Relaxed structures from a DFT study of these cases:
- an O vacancy near the interface of amorphous SiO2 on amorphous InGaZnO4
- an O vacancy with added 2 H near the interface of amorphous SiO2 on amorphous InGaZnO4

They can include metastable forms and reference structures, such as a clean host or a free molecule. Learned potentials proposed many of the starting structures, and made any amorphous part.

A periodic cell (Ga20H2In20O149Si35Zn20, charge +3, net moment 1 μB), relaxed in r2SCAN:
246
Lattice="11 0 0 0 11 0 0 0 26.3236" pbc="T T T"
O 6.925 4.55 0.032
O 4.817 10.295 0.029
Si 9.35 10.056 0.099
O 7.657 9.976 0.187
O 9.841 0.53 0.343
O 6.795 1.894 0.456
Zn 8.93 2.124 0.547
O 1.578 7.489 0.515
O 4.693 3.741 0.609
Zn 0.487 5.798 0.611
Ga 6.319 0.16 0.75
O 2.199 2.525 0.75
O 2.174 10.45 0.82
In 5.44 5.805 0.96
O 9.582 6.039 1.002
O 6.694 7.464 1.145
O 10.03 9.046 1.196
In 8.671 7.575 1.929
Ga 0.924 8.718 1.919
Zn 3.025 3.898 1.998
O 9.124 3.212 2.125
In 1.916 1.008 2.2
O 1.098 4.749 2.217
O 6.046 10.804 2.506
O 4.315 5.418 2.697
Zn 4.598 9.404 2.702
Ga 10.737 3.611 2.864
O 2.694 8.467 2.85
O 10.951 7.477 3.098
O 0.732 10.266 3.137
O 6.046 2.866 3.206
Zn 7.888 2.447 3.336
O 0.512 2.037 3.386
O 3.507 10.946 3.36
O 3.187 2.558 3.459
Zn 3.666 7.006 3.746
O 8.171 8.57 3.689
Ga 5.564 4.528 3.811
O 7.026 5.649 3.886
Zn 0.8 5.916 3.919
Zn 7.404 10.306 3.861
In 5.028 1.242 4.015
O 8.552 0.856 4.214
O 5.134 8.246 4.235
Ga 2.232 9.859 4.166
O 10.37 4.517 4.498
In 10.63 0.617 4.666
Zn 6.843 7.429 4.833
In 9.968 8.185 4.807
O 2.417 6.156 4.962
Ga 2.524 2.212 5.153
In 8.419 4.931 5.312
O 6.176 10.942 5.289
O 1.735 0.564 5.423
O 4.777 4.628 5.479
O 7.252 3.207 5.697
O 2.665 9.031 5.717
O 10.568 9.851 5.78
O 4.228 1.907 5.939
O 8.608 6.942 5.851
Zn 5.029 9.372 5.926
O 0.22 7.009 6.116
In 7.868 1.234 6.348
O 10.05 1.838 6.337
O 1.822 3.559 6.258
Zn 10.826 3.625 6.34
Ga 3.127 4.951 6.268
Ga 1.936 7.527 6.497
Ga 5.611 3.508 6.752
O 6.201 7.972 6.847
O 9.393 4.762 7.269
In 1.976 10.482 7.262
O 3.207 6.441 7.404
Ga 9.996 6.602 7.481
O 8.11 10.494 7.509
Zn 9.984 9.836 7.633
O 4.258 10.14 7.585
Ga 4.48 0.966 7.654
O 6.092 1.843 7.66
O 3.91 3.901 7.89
O 6.408 4.91 7.854
Zn 5.253 6.616 7.909
Ga 7.497 8.775 7.883
O 1.632 8.584 8.188
O 2.733 1.238 8.278
O 9.212 8.097 8.283
Zn 10.304 1.631 8.355
O 8.438 2.238 8.511
Ga 2.338 3.016 8.457
O 0.293 10.967 8.47
Ga 7.928 4.053 8.578
O 0.508 3.213 8.738
O 0.431 6.093 8.708
Ga 6.806 1.473 9.426
In 2.303 6.934 9.387
O 4.464 7.563 9.499
Ga 10.792 4.664 9.646
O 6.845 9.002 9.613
O 5.032 0.699 9.736
In 4.777 9.598 9.723
Zn 4.796 4.096 9.77
O 8.948 4.996 9.824
Zn 0.923 9.609 9.954
O 6.574 3.281 10.059
O 3.083 3.071 10.263
O 3.482 5.563 10.595
O 2.83 10.097 10.702
O 10.306 10.275 10.843
O 7.603 0.655 10.911
In 3.119 1.114 10.869
In 8.371 9.577 10.862
O 1.427 7.965 11.089
Ga 8.133 5.864 11.231
O 0.475 4.966 11.344
O 6.309 5.911 11.325
Ga 4.729 6.812 11.297
O 9.751 2.476 11.352
Zn 2.328 4.298 11.571
Ga 10.567 0.878 11.739
O 9.056 7.368 11.677
In 7.733 2.577 11.835
O 1.268 1.543 11.882
O 4.749 8.591 11.993
In 0.178 6.922 12.392
Zn 10.307 3.919 12.589
O 8.148 4.536 12.559
In 2.682 8.949 12.669
O 5.804 2.786 12.821
O 7.559 9.481 12.814
O 3.631 1.305 12.976
O 4.41 5.954 13.151
In 6.153 4.817 13.304
O 9.954 0.082 13.375
O 2.446 4.222 13.527
O 2.082 6.951 13.541
Ga 5.773 9.203 13.47
Zn 7.944 0.209 13.608
Si 5.076 1.576 13.638
Zn 8.557 7.955 13.575
O 5.924 0.201 13.668
O 10.335 5.556 13.737
O 10.43 8.437 13.721
O 1.415 10.22 13.718
In 1.799 2.041 13.862
Si 3.022 5.7 13.995
O 8.187 2.056 14.082
O 10.799 2.716 14.083
Si 10.883 9.936 14.107
O 6.677 7.746 14.4
O 4.117 9.219 14.459
Si 9.46 2.556 14.971
O 4.793 2.175 15.137
Si 9.807 5.461 15.246
O 6.401 5.215 15.279
O 8.672 6.631 15.469
O 9.117 4.03 15.578
O 3.39 5.701 15.599
Si 7.019 6.652 15.569
O 10.477 10.107 15.689
O 1.936 1.866 15.861
Si 4.029 9.598 16.027
O 0.072 5.689 16.211
O 9.652 1.578 16.26
O 5.37 10.503 16.334
O 2.689 10.368 16.454
O 7.948 10.675 16.464
Si 9.561 0.009 16.637
Si 4.724 2.34 16.711
Si 2.352 0.86 17.014
H 7.095 2.318 16.975
O 6.606 7.206 17.033
O 4.205 8.34 17.01
Si 3.563 5.149 17.1
Si 6.575 0.003 17.222
O 6.332 1.756 17.199
O 4.527 3.842 17.16
O 3.814 1.383 17.601
O 2.101 4.859 17.72
Si 0.594 5.494 17.704
Si 5.258 7.486 17.86
O 1.325 0.838 18.249
O 4.412 6.114 18.162
O 9.939 10.739 18.17
O 0.658 6.978 18.352
O 10.57 4.557 18.536
O 6.518 10.624 18.765
Si 10.939 0.659 19.059
O 10.126 2.043 19.26
O 5.757 8.145 19.262
O 2.675 8.173 19.634
Si 10.349 3.548 19.777
H 4.758 5.862 19.84
Si 1.275 7.357 19.78
Si 5.899 9.647 19.916
O 4.381 10.058 20.304
O 3.153 3.759 20.46
O 1.631 5.975 20.539
O 0.234 10.961 20.466
O 0.273 8.302 20.62
O 0.671 3.509 20.686
Si 4.73 3.728 20.675
O 9.11 4.037 20.713
O 4.999 5.489 20.737
Si 3.355 8.957 20.885
Si 1.843 4.489 21.107
O 6.758 9.761 21.254
Si 0.621 9.701 21.386
O 2.211 9.696 21.729
O 4.115 7.812 21.782
O 5.157 3.118 22.077
Si 4.988 6.528 22.137
Si 8.903 3.92 22.32
O 6.534 6.835 22.302
O 7.679 2.918 22.619
O 1.99 4.647 22.692
O 8.891 8.011 22.814
O 10.837 9.789 22.765
Si 6.773 10.331 22.803
O 6.079 0.804 22.873
O 10.277 3.447 23.006
O 8.571 5.37 23.012
Si 6.231 2.388 23.082
O 8.345 10.576 23.131
Si 7.874 6.835 23.207
O 4.387 5.572 23.281
Si 9.435 9.424 23.436
O 6.103 9.278 23.8
Si 2.941 5.061 23.92
O 5.843 2.858 24.571
Si 10.645 3.459 24.593
O 2.402 6.383 24.682
O 0.809 2.368 24.834
O 3.039 3.72 24.823
O 7.542 6.876 24.794
O 9.678 9.312 25.014
O 3.062 0.944 25.138
O 2.877 9.096 25.076
O 10.969 4.947 25.189
O 9.188 3.186 25.3
Si 2.309 2.38 25.459
In 8.739 5.269 25.657
Si 2.782 7.588 25.715
In 6.209 8.458 25.664
Si 3.207 10.486 25.897
Si 6.006 3.207 26.154
O 4.333 7.267 26.19

A periodic cell (Ga20H2In20O149Si35Zn20, charge +4), relaxed in r2SCAN:
246
Lattice="11 0 0 0 11 0 0 0 26.3236" pbc="T T T"
O 4.739 10.185 0.042
Si 9.293 10.124 0.133
O 7.603 9.902 0.174
O 6.63 1.837 0.328
O 9.614 0.623 0.483
O 4.503 3.683 0.539
O 1.586 7.445 0.57
Ga 6.25 0.092 0.724
Zn 8.716 2.228 0.662
O 2.023 2.363 0.796
O 9.564 6.113 0.792
In 5.33 5.742 0.939
O 2.079 10.303 0.867
O 6.748 7.292 0.952
Zn 0.4 6.034 1.227
O 10.02 9.094 1.188
In 8.632 7.62 1.828
Ga 1.002 8.788 1.885
Zn 2.966 3.788 1.997
O 9.021 3.269 2.244
In 1.873 0.924 2.288
O 1.077 4.64 2.355
O 6.028 10.754 2.489
O 4.282 5.356 2.691
Zn 4.592 9.359 2.738
O 2.707 8.425 2.886
Ga 10.681 3.518 2.959
O 10.983 7.345 2.985
O 5.997 2.813 3.158
O 0.723 10.189 3.201
O 0.44 1.942 3.433
O 3.49 10.895 3.373
Zn 7.845 2.448 3.523
O 3.13 2.486 3.479
O 8.172 8.53 3.625
Ga 5.548 4.475 3.797
Zn 3.672 6.952 3.766
O 7.005 5.595 3.903
Zn 7.394 10.269 3.854
In 5.013 1.195 4.023
Zn 0.764 5.826 4.14
O 5.154 8.185 4.231
Ga 2.24 9.804 4.227
O 8.544 0.794 4.259
O 10.349 4.439 4.582
In 10.61 0.546 4.742
In 9.983 8.126 4.712
Zn 6.856 7.386 4.833
O 2.461 6.1 4.999
Ga 2.52 2.154 5.203
O 6.159 10.877 5.28
In 8.388 4.897 5.354
O 1.737 0.493 5.456
O 4.774 4.544 5.469
O 7.267 3.115 5.618
O 8.635 6.921 5.799
O 2.727 8.97 5.75
O 10.583 9.739 5.768
O 4.229 1.847 5.949
O 0.249 6.946 6.047
Zn 5.033 9.319 5.953
O 1.824 3.513 6.293
Ga 3.155 4.893 6.309
In 7.874 1.165 6.386
O 10.048 1.761 6.4
Zn 10.812 3.551 6.44
Ga 1.962 7.474 6.52
Ga 5.626 3.453 6.742
O 6.225 7.931 6.856
O 9.384 4.739 7.281
In 2.008 10.424 7.311
O 3.236 6.391 7.432
Ga 10.024 6.563 7.448
O 8.151 10.432 7.513
O 6.108 1.804 7.645
Zn 10.02 9.745 7.626
O 4.272 10.104 7.619
Ga 4.482 0.933 7.692
O 6.459 4.877 7.769
O 3.933 3.844 7.901
Zn 5.272 6.579 7.92
Ga 7.516 8.729 7.905
O 1.62 8.52 8.172
O 2.723 1.207 8.277
O 9.229 8.026 8.267
Zn 10.287 1.556 8.428
O 8.435 2.223 8.534
Ga 2.326 2.981 8.459
O 0.295 10.894 8.494
Ga 7.924 4.04 8.615
O 0.485 3.176 8.733
O 0.469 6.042 8.658
Ga 6.79 1.483 9.433
In 2.322 6.909 9.405
O 4.488 7.541 9.504
Ga 10.8 4.653 9.639
O 6.876 8.993 9.632
O 5.021 0.701 9.727
Zn 4.766 4.066 9.801
O 8.961 4.985 9.841
In 4.803 9.58 9.762
Zn 0.92 9.607 10.008
O 6.56 3.293 10.052
O 3.054 3.052 10.262
O 3.507 5.541 10.61
O 2.838 10.089 10.712
O 7.574 0.668 10.906
In 3.114 1.105 10.906
In 8.371 9.639 10.887
O 10.318 10.298 10.909
O 1.443 7.956 11.086
O 0.484 4.972 11.331
O 6.347 5.908 11.346
Ga 8.169 5.864 11.259
Ga 4.764 6.797 11.305
O 9.744 2.453 11.391
Zn 2.326 4.288 11.582
O 9.094 7.371 11.693
Ga 10.592 0.886 11.829
O 1.282 1.576 11.939
In 7.727 2.561 11.857
O 4.795 8.598 11.964
In 0.199 6.937 12.409
Zn 10.318 3.927 12.575
O 8.179 4.517 12.575
In 2.726 8.935 12.684
O 7.6 9.532 12.844
O 5.836 2.8 12.852
O 3.659 1.315 12.975
O 4.432 5.957 13.153
In 6.182 4.83 13.337
O 9.966 0.095 13.46
O 2.457 4.231 13.534
O 2.107 6.953 13.543
Ga 5.815 9.214 13.457
Zn 8.588 7.981 13.562
O 5.95 0.232 13.697
Si 5.086 1.602 13.681
O 10.363 5.559 13.736
O 1.44 10.212 13.694
Zn 7.954 0.207 13.784
O 10.455 8.445 13.781
In 1.861 2.083 13.911
Si 3.049 5.703 14.007
O 10.813 2.734 14.095
Si 10.927 9.943 14.139
O 8.214 2.073 14.189
O 6.726 7.718 14.335
O 4.17 9.185 14.424
Si 9.479 2.661 14.971
O 4.703 2.215 15.138
O 6.466 5.234 15.299
Si 9.882 5.532 15.261
O 8.731 6.674 15.484
O 3.421 5.685 15.603
Si 7.076 6.678 15.554
O 9.232 4.091 15.671
O 10.577 10.169 15.744
O 1.756 1.809 15.9
Si 4.103 9.591 15.993
O 0.177 5.796 16.176
O 2.758 10.379 16.349
O 5.475 10.411 16.301
O 9.752 1.663 16.383
O 8.017 10.751 16.373
Si 4.868 2.331 16.744
Si 9.59 10.956 16.695
Si 2.405 0.836 16.977
O 6.664 7.303 16.983
O 4.192 8.323 16.984
Si 6.608 0.156 17.148
O 6.358 1.76 17.118
Si 3.628 5.149 17.11
H 9.95 2.168 17.22
O 4.537 3.831 17.193
O 3.817 1.405 17.544
Si 0.655 5.649 17.69
O 2.153 5.007 17.784
Si 5.312 7.538 17.812
O 4.54 6.124 18.122
O 9.953 10.801 18.24
O 1.429 0.66 18.259
O 0.648 7.138 18.321
O 10.584 4.73 18.503
O 6.679 10.648 18.674
O 10.332 2.188 18.942
Si 0.045 0.711 19.05
O 5.809 8.203 19.215
H 5.063 5.701 19.476
O 2.685 8.167 19.642
Si 10.429 3.64 19.674
Si 1.191 7.543 19.771
Si 5.954 9.746 19.792
O 4.406 10.168 20.07
O 5.403 5.575 20.441
O 0.256 8.645 20.487
O 0.251 0.263 20.568
O 0.751 3.602 20.585
O 9.154 3.918 20.644
O 3.199 4.353 20.659
O 1.249 6.202 20.677
Si 3.431 9.08 20.752
Si 1.708 4.746 21.155
O 6.735 9.837 21.184
Si 0.702 9.932 21.379
Si 4.553 4.457 21.477
O 4.347 8.011 21.616
O 2.309 9.835 21.628
Si 5.349 6.784 21.723
O 5.128 3.041 21.866
O 6.883 7.069 21.994
Si 8.896 3.882 22.244
O 7.561 3.086 22.63
O 1.764 4.743 22.74
O 4.711 5.587 22.661
Si 6.816 10.357 22.735
O 10.975 9.944 22.797
O 6.129 0.828 22.854
O 8.775 5.4 22.871
O 9.18 8.036 22.892
Si 6.139 2.418 22.999
O 10.147 3.178 22.986
O 8.403 10.575 23.018
Si 8.089 6.879 23.056
Si 9.562 9.533 23.432
O 6.162 9.301 23.747
Si 1.848 4.811 24.325
O 5.64 2.88 24.465
Si 10.546 3.201 24.553
O 7.514 6.833 24.582
O 2.666 3.497 24.822
O 2.4 6.25 24.751
O 0.548 1.994 24.915
O 0.321 4.628 24.906
O 9.739 9.525 25.02
O 2.795 8.98 25.074
O 2.924 0.777 25.181
O 9.182 3.336 25.417
Si 2.07 2.133 25.518
In 8.493 5.302 25.639
In 6.182 8.402 25.567
Si 2.75 7.486 25.735
Si 3.124 10.337 25.933
Si 5.801 3.143 26.063
O 4.316 7.229 26.175
O 6.756 4.463 26.307

A periodic cell (Ga20H2In20O149Si35Zn20, charge +3, net moment 1 μB), relaxed in r2SCAN:
246
Lattice="11 0 0 0 11 0 0 0 26.3236" pbc="T T T"
O 6.924 4.529 0.001
O 4.816 10.264 0.013
Si 9.358 10.045 0.095
O 7.666 9.952 0.181
O 9.844 0.516 0.377
O 6.791 1.871 0.424
Zn 8.916 2.106 0.53
O 1.558 7.477 0.504
O 4.697 3.714 0.582
Zn 0.47 5.789 0.612
Ga 6.32 0.135 0.73
O 2.192 2.513 0.757
O 2.174 10.438 0.815
In 5.423 5.779 0.921
O 9.561 6.024 0.992
O 6.655 7.453 1.137
O 10.024 9.022 1.19
In 8.635 7.566 1.899
Ga 0.906 8.698 1.91
Zn 3.009 3.887 1.995
O 9.111 3.198 2.11
In 1.895 0.99 2.194
O 1.081 4.735 2.217
O 6.03 10.797 2.489
O 4.298 5.401 2.673
Zn 4.584 9.392 2.686
O 2.681 8.452 2.841
Ga 10.72 3.595 2.856
O 10.944 7.46 3.094
O 0.715 10.25 3.131
O 6.032 2.855 3.205
Zn 7.872 2.427 3.307
O 0.499 2.025 3.388
O 3.49 10.932 3.358
O 3.17 2.547 3.455
Zn 3.652 6.989 3.727
O 8.154 8.562 3.668
Ga 5.543 4.519 3.797
Zn 7.384 10.297 3.846
O 7.002 5.641 3.874
Zn 0.781 5.9 3.915
In 5.005 1.234 4.004
O 8.532 0.848 4.208
O 5.115 8.238 4.231
Ga 2.217 9.839 4.155
O 10.349 4.497 4.493
In 10.607 0.604 4.662
Zn 6.826 7.424 4.818
In 9.948 8.176 4.787
O 2.401 6.148 4.953
Ga 2.495 2.203 5.144
In 8.398 4.92 5.29
O 6.158 10.937 5.279
O 1.708 0.554 5.418
O 4.754 4.625 5.469
O 7.229 3.205 5.707
O 2.643 9.023 5.714
O 8.585 6.932 5.83
O 10.543 9.837 5.777
O 4.201 1.903 5.928
Zn 5.009 9.369 5.92
O 0.196 6.996 6.104
In 7.836 1.223 6.341
O 10.02 1.818 6.343
O 1.792 3.55 6.256
Zn 10.791 3.607 6.336
Ga 3.101 4.942 6.259
Ga 1.911 7.518 6.485
Ga 5.585 3.503 6.741
O 6.179 7.973 6.852
O 9.36 4.758 7.259
In 1.932 10.473 7.256
O 3.179 6.431 7.401
Ga 9.964 6.597 7.462
O 8.082 10.49 7.513
Ga 4.436 0.972 7.644
Zn 9.952 9.818 7.627
O 4.231 10.144 7.575
O 6.056 1.842 7.655
O 3.873 3.89 7.879
O 6.363 4.902 7.868
Zn 5.217 6.619 7.891
Ga 7.466 8.776 7.901
O 1.596 8.579 8.177
O 2.684 1.233 8.256
O 9.178 8.082 8.273
Zn 10.259 1.615 8.365
Ga 2.292 3.009 8.435
O 8.398 2.245 8.514
O 0.251 10.95 8.485
Ga 7.9 4.056 8.564
O 0.463 3.205 8.738
O 0.404 6.089 8.7
Ga 6.753 1.499 9.421
In 2.265 6.942 9.377
O 4.421 7.588 9.479
Ga 10.762 4.665 9.637
O 6.81 9.007 9.633
O 4.973 0.723 9.727
Zn 4.756 4.088 9.742
In 4.738 9.624 9.706
O 8.921 4.994 9.812
Zn 0.881 9.625 9.973
O 6.527 3.285 10.092
O 3.031 3.076 10.246
O 3.459 5.577 10.602
O 2.796 10.105 10.71
O 7.532 0.655 10.887
In 3.076 1.125 10.888
In 8.308 9.636 10.897
O 10.263 10.281 10.888
O 1.403 7.969 11.09
Ga 8.114 5.873 11.203
O 0.423 4.971 11.35
O 6.285 5.955 11.28
Ga 4.702 6.85 11.251
O 9.697 2.458 11.387
Zn 2.281 4.302 11.549
O 9.035 7.376 11.653
Ga 10.53 0.874 11.8
O 1.226 1.556 11.914
In 7.686 2.518 11.884
O 4.728 8.599 11.996
In 0.158 6.931 12.392
O 8.088 4.539 12.538
Zn 10.246 3.934 12.585
In 2.666 8.947 12.682
O 5.773 2.789 12.883
O 7.529 9.498 12.887
O 3.598 1.311 12.978
In 6.097 4.834 13.177
O 4.407 5.97 13.174
O 9.917 0.08 13.44
O 2.429 4.219 13.498
O 2.064 6.932 13.538
Zn 8.545 7.953 13.519
Ga 5.739 9.22 13.48
O 5.893 0.21 13.671
Si 5.022 1.574 13.692
O 10.236 5.606 13.743
O 10.398 8.426 13.742
O 1.385 10.193 13.716
Zn 7.905 0.176 13.863
In 1.775 2.07 13.885
Si 3.004 5.682 13.996
O 8.171 2.072 14.104
O 10.766 2.801 14.101
Si 10.863 9.924 14.146
O 6.707 7.592 14.346
O 4.125 9.171 14.486
Si 9.443 2.562 14.996
O 4.686 2.122 15.179
O 6.634 5.119 15.26
Si 9.836 5.469 15.282
H 7.36 4.484 15.503
O 9.039 4.06 15.581
O 3.401 5.636 15.581
Si 7.107 6.694 15.627
O 8.734 6.632 15.668
O 10.485 10.085 15.73
O 1.771 1.834 15.867
Si 4.05 9.6 16.061
O 0.152 5.574 16.184
O 9.715 1.584 16.251
O 5.413 10.441 16.327
O 2.72 10.415 16.436
O 7.949 10.702 16.378
Si 9.547 0.022 16.637
Si 4.85 2.283 16.778
Si 2.325 0.888 17.01
O 6.502 7.148 17.017
O 4.65 3.836 17.122
Si 3.611 5.07 17.083
O 4.156 8.352 17.06
Si 6.581 0.097 17.209
O 6.315 1.707 17.21
O 3.718 1.501 17.634
O 2.148 4.683 17.69
Si 0.692 5.421 17.684
Si 5.173 7.449 17.914
O 4.334 6.089 18.116
O 9.895 10.759 18.179
O 1.316 0.817 18.275
O 0.845 6.928 18.265
O 10.633 4.566 18.558
O 6.6 10.552 18.722
Si 10.92 0.644 19.069
O 10.153 2.051 19.298
O 5.769 8.11 19.268
H 2.974 2.949 19.71
Si 1.392 7.357 19.712
O 2.8 8.144 19.654
Si 10.403 3.55 19.791
Si 5.97 9.618 19.887
O 3.241 3.675 20.302
O 4.465 10.046 20.337
O 1.671 5.961 20.501
O 0.354 8.291 20.518
O 0.209 10.942 20.476
O 0.786 3.477 20.653
Si 4.942 3.897 20.682
O 9.207 4.089 20.741
O 4.851 5.479 20.927
Si 3.444 8.94 20.925
Si 1.904 4.513 21.079
O 6.844 9.727 21.226
Si 0.666 9.669 21.346
O 2.252 9.711 21.68
O 4.139 7.833 21.905
O 5.147 3.029 22.01
Si 5.008 6.506 22.189
Si 8.936 3.931 22.335
O 6.572 6.83 22.295
O 7.687 2.945 22.571
O 2.26 4.61 22.61
O 10.906 9.692 22.743
O 6.153 0.78 22.846
O 8.936 7.981 22.83
Si 6.848 10.309 22.764
Si 6.25 2.367 23.036
O 10.316 3.441 23.006
O 8.601 5.36 23.067
O 8.423 10.56 23.092
Si 7.886 6.834 23.216
Si 9.492 9.399 23.423
O 4.505 5.653 23.491
O 6.176 9.279 23.787
Si 3.04 5.074 23.959
O 5.851 2.839 24.526
Si 10.653 3.43 24.603
O 2.356 6.364 24.665
O 0.818 2.341 24.836
O 3.032 3.72 24.843
O 7.554 6.881 24.806
O 9.724 9.331 25.007
O 3.074 0.937 25.145
O 2.859 9.086 25.066
O 10.969 4.915 25.203
O 9.186 3.153 25.278
Si 2.316 2.369 25.467
In 8.739 5.25 25.634
In 6.196 8.439 25.638
Si 2.756 7.574 25.695
Si 3.204 10.469 25.89
Si 6.008 3.185 26.113
O 4.303 7.249 26.179

A periodic cell (Ga20H2In20O149Si35Zn20, charge +4), relaxed in r2SCAN:
246
Lattice="11 0 0 0 11 0 0 0 26.3236" pbc="T T T"
O 6.904 4.529 0.009
Si 9.365 10.062 0.13
O 7.671 9.955 0.177
O 6.756 1.871 0.407
O 1.557 7.438 0.426
O 9.827 0.533 0.451
O 4.643 3.744 0.509
Zn 8.881 2.114 0.598
Zn 0.459 5.767 0.638
Ga 6.313 0.13 0.726
O 2.198 2.524 0.723
O 2.195 10.46 0.777
In 5.399 5.782 0.934
O 9.556 6.023 1
O 6.63 7.452 1.133
O 10.02 9.004 1.197
In 8.62 7.554 1.914
Ga 0.89 8.662 1.917
Zn 2.965 3.892 2.021
In 1.88 0.984 2.179
O 9.049 3.231 2.151
O 1.056 4.72 2.228
O 6.016 10.78 2.475
O 4.273 5.388 2.666
Zn 4.579 9.379 2.702
O 2.659 8.431 2.812
Ga 10.682 3.588 2.87
O 10.927 7.434 3.091
O 0.709 10.234 3.107
O 5.987 2.85 3.165
O 0.45 1.998 3.337
O 3.479 10.915 3.341
O 3.127 2.525 3.442
Zn 7.835 2.453 3.391
Zn 3.629 6.98 3.733
O 8.138 8.557 3.666
Ga 5.53 4.512 3.793
Zn 7.371 10.294 3.845
O 6.987 5.636 3.866
In 4.987 1.223 3.994
Zn 0.753 5.883 3.956
Ga 2.201 9.833 4.144
O 8.516 0.838 4.213
O 5.096 8.218 4.226
O 10.336 4.485 4.508
In 10.594 0.599 4.655
Zn 6.81 7.417 4.826
In 9.935 8.171 4.789
O 2.39 6.135 4.955
Ga 2.489 2.195 5.152
In 8.382 4.922 5.3
O 6.135 10.923 5.265
O 1.696 0.547 5.4
O 4.74 4.613 5.46
O 7.221 3.18 5.644
O 2.636 9.013 5.698
O 8.571 6.932 5.825
O 10.547 9.829 5.767
O 4.197 1.9 5.917
Zn 4.991 9.361 5.918
O 0.188 6.985 6.098
In 7.833 1.211 6.346
O 10.014 1.807 6.342
O 1.783 3.544 6.254
Ga 3.094 4.935 6.266
Zn 10.78 3.597 6.357
Ga 1.903 7.515 6.487
Ga 5.579 3.493 6.724
O 6.167 7.968 6.846
In 1.923 10.469 7.246
O 9.349 4.754 7.258
O 3.174 6.428 7.4
Ga 9.964 6.587 7.468
O 8.08 10.475 7.5
Ga 4.429 0.97 7.643
O 6.054 1.839 7.639
Zn 9.95 9.806 7.62
O 4.217 10.142 7.57
O 6.375 4.896 7.823
O 3.87 3.884 7.878
Zn 5.21 6.609 7.887
Ga 7.458 8.765 7.895
O 2.674 1.233 8.236
O 1.589 8.572 8.166
O 9.171 8.073 8.267
Zn 10.251 1.605 8.367
Ga 2.282 3.004 8.435
O 8.389 2.241 8.508
O 0.245 10.94 8.48
Ga 7.89 4.054 8.57
O 0.451 3.202 8.731
O 0.402 6.079 8.7
Ga 6.742 1.505 9.417
In 2.261 6.941 9.378
O 4.418 7.585 9.478
Ga 10.756 4.658 9.643
O 6.802 9.012 9.624
O 4.963 0.729 9.712
Zn 4.737 4.083 9.748
In 4.729 9.625 9.697
O 8.915 4.992 9.811
Zn 0.874 9.628 9.974
O 6.518 3.296 10.079
O 3.017 3.072 10.246
O 3.457 5.576 10.608
O 2.794 10.108 10.707
O 7.518 0.665 10.886
In 3.074 1.126 10.899
In 8.299 9.649 10.884
O 10.255 10.29 10.885
O 1.397 7.972 11.086
Ga 8.111 5.877 11.202
O 6.283 5.96 11.287
Ga 4.7 6.853 11.252
O 9.693 2.463 11.389
O 0.414 4.971 11.354
Zn 2.273 4.304 11.551
O 9.037 7.377 11.646
Ga 10.527 0.879 11.801
O 1.224 1.557 11.919
In 7.682 2.528 11.881
O 4.719 8.601 12.003
In 0.151 6.931 12.39
O 8.09 4.545 12.541
Zn 10.236 3.938 12.595
In 2.66 8.946 12.681
O 5.774 2.798 12.887
O 7.518 9.508 12.873
O 3.597 1.325 12.989
In 6.099 4.844 13.183
O 4.406 5.976 13.191
O 9.916 0.083 13.441
O 2.424 4.226 13.5
O 2.058 6.937 13.539
Zn 8.541 7.967 13.5
Ga 5.734 9.228 13.48
O 5.888 0.218 13.679
Si 5.023 1.586 13.7
O 10.393 8.427 13.737
O 1.386 10.191 13.72
Zn 7.903 0.185 13.84
O 10.243 5.608 13.761
In 1.771 2.083 13.885
Si 2.997 5.689 13.996
O 8.168 2.074 14.115
O 10.762 2.801 14.106
Si 10.861 9.923 14.141
O 6.724 7.595 14.34
O 4.131 9.17 14.506
Si 9.443 2.558 15.005
O 4.697 2.141 15.191
O 6.633 5.127 15.27
Si 9.834 5.467 15.295
H 7.353 4.488 15.515
O 9.044 4.056 15.599
O 3.371 5.643 15.592
Si 7.116 6.703 15.628
O 8.739 6.627 15.699
O 10.484 10.078 15.727
O 1.793 1.889 15.873
Si 4.053 9.628 16.07
O 0.15 5.569 16.212
O 9.725 1.578 16.261
O 5.41 10.476 16.332
O 2.731 10.462 16.441
O 7.95 10.709 16.391
Si 9.551 0.013 16.635
Si 4.859 2.307 16.786
Si 2.329 0.932 17.012
O 6.492 7.175 17.005
O 4.652 3.859 17.148
Si 3.617 5.095 17.088
O 4.15 8.403 17.105
Si 6.586 0.116 17.212
O 6.317 1.727 17.232
O 3.71 1.56 17.665
O 2.161 4.703 17.745
Si 0.688 5.413 17.701
Si 5.177 7.47 17.913
O 4.327 6.119 18.122
O 9.91 10.731 18.177
O 1.304 0.857 18.264
O 0.819 6.905 18.33
O 10.664 4.534 18.599
O 6.6 10.558 18.724
Si 10.92 0.636 19.055
O 10.104 2.02 19.299
O 5.781 8.1 19.284
H 3.301 3.169 19.361
O 2.795 8.055 19.738
Si 10.351 3.507 19.795
Si 1.34 7.365 19.769
Si 5.979 9.618 19.879
O 3.255 3.726 20.169
O 4.463 10.026 20.325
O 0.248 10.973 20.475
O 1.522 5.962 20.637
O 0.334 8.335 20.556
O 0.737 3.396 20.706
O 9.188 4.075 20.756
Si 1.849 4.463 20.914
Si 3.459 8.931 20.945
O 4.989 5.468 20.999
O 6.846 9.729 21.222
Si 4.338 4.096 21.431
Si 0.688 9.715 21.368
O 2.277 9.711 21.697
O 4.187 7.847 21.947
O 5.106 2.881 22.005
Si 5.145 6.595 22.202
O 2.837 4.469 22.289
O 6.692 6.911 22.282
Si 8.923 3.926 22.35
O 7.654 2.959 22.577
O 10.953 9.773 22.774
Si 6.874 10.274 22.767
O 6.173 0.742 22.897
O 9.06 7.982 22.879
O 10.3 3.422 23.023
Si 6.263 2.319 23.07
O 8.626 5.358 23.077
O 8.443 10.546 23.087
Si 7.983 6.859 23.245
O 4.653 5.631 23.49
Si 9.55 9.433 23.453
O 6.207 9.227 23.772
Si 3.176 5.101 23.968
O 5.822 2.86 24.517
O 2.383 6.39 24.482
Si 10.635 3.405 24.627
O 2.98 3.715 24.72
O 0.81 2.313 24.815
O 7.601 6.888 24.819
O 2.861 9.09 25.023
O 9.774 9.396 25.032
O 3.091 0.945 25.099
O 10.983 4.887 25.21
O 9.175 3.132 25.309
Si 2.304 2.347 25.447
Si 2.748 7.574 25.627
In 6.213 8.44 25.644
In 8.73 5.228 25.665
Si 3.218 10.473 25.857
Si 5.982 3.192 26.114
O 4.286 7.191 26.085
O 4.832 10.258 26.28
